Relaxed crystal structures

NiPdPt2O6 (Cmmm), relaxed in r2SCAN+U:
{"group": "Cmmm", "cell": {"a": 7.124, "b": 9.904, "c": 3.144}, "sites": [["Ni", "2a", 0, 0, 0], ["Pd", "2b", 0.5, 0, 0], ["Pt", "4f", 0.25, 0.25, 0.5], ["O", "4j", 0, 0.1471, 0.5], ["O", "8p", 0.2101, 0.3723, 0]]}

La2NiPtO6 (R-3), relaxed in r2SCAN+U:
{"group": "R-3", "cell": {"a": 5.692, "c": 13.232}, "sites": [["Ni", "3a", 0, 0, 0], ["Pt", "3b", 0, 0, 0.5], ["La", "6c", 0, 0, 0.25], ["O", "18f", 0.0864, 0.3363, 0.0835]]}

La2NiMnO6 (C2/m), relaxed in r2SCAN+U:
{"group": "C2/m", "cell": {"a": 9.476, "b": 5.45, "c": 5.534, "beta": 125.46}, "sites": [["Ni", "2a", 0, 0, 0], ["Mn", "2d", 0, 0.5, 0.5], ["La", "4i", 0.25, 0, 0.745], ["O", "4i", 0.2585, 0, 0.1875], ["O", "8j", 0.9614, 0.2563, 0.702]]}

La2NiVO6 (P-1), relaxed in r2SCAN+U:
{"group": "P-1", "cell": {"a": 5.453, "b": 5.46, "c": 5.539, "alpha": 91.21, "beta": 119.25, "gamma": 118.62}, "sites": [["La", "2i", 0.4969, 0.2452, 0.7459], ["Ni", "1a", 0, 0, 0], ["V", "1g", 0, 0.5, 0.5], ["O", "2i", 0.0155, 0.787, 0.7062], ["O", "2i", 0.0841, 0.3356, 0.8232], ["O", "2i", 0.489, 0.7788, 0.6878]]}

Sr2NiIrO6 (C2/m), relaxed in PBE+U:
{"group": "C2/m", "cell": {"a": 9.719, "b": 5.613, "c": 5.7, "beta": 125.65}, "sites": [["Ni", "2a", 0, 0, 0], ["Ir", "2d", 0, 0.5, 0.5], ["Sr", "4i", 0.2499, 0, 0.7453], ["O", "4i", 0.259, 0, 0.192], ["O", "8j", 0.965, 0.2572, 0.7043]]}

La2NiMnO6 (Fm-3m), relaxed in r2SCAN+U:
{"group": "Fm-3m", "cell": {"a": 7.716}, "sites": [["Ni", "4a", 0, 0, 0], ["Mn", "4b", 0.5, 0.5, 0.5], ["La", "8c", 0.25, 0.25, 0.25], ["O", "24e", 0.2564, 0, 0]]}

La2NiFeO6 (C2/m), relaxed in PBE+U:
{"group": "C2/m", "cell": {"a": 9.657, "b": 5.449, "c": 5.57, "beta": 123.09}, "sites": [["Ni", "2a", 0, 0, 0], ["Fe", "2d", 0, 0.5, 0.5], ["La", "4i", 0.2469, 0, 0.7411], ["O", "4i", 0.2472, 0, 0.1616], ["O", "8j", 0.9519, 0.2575, 0.6881]]}
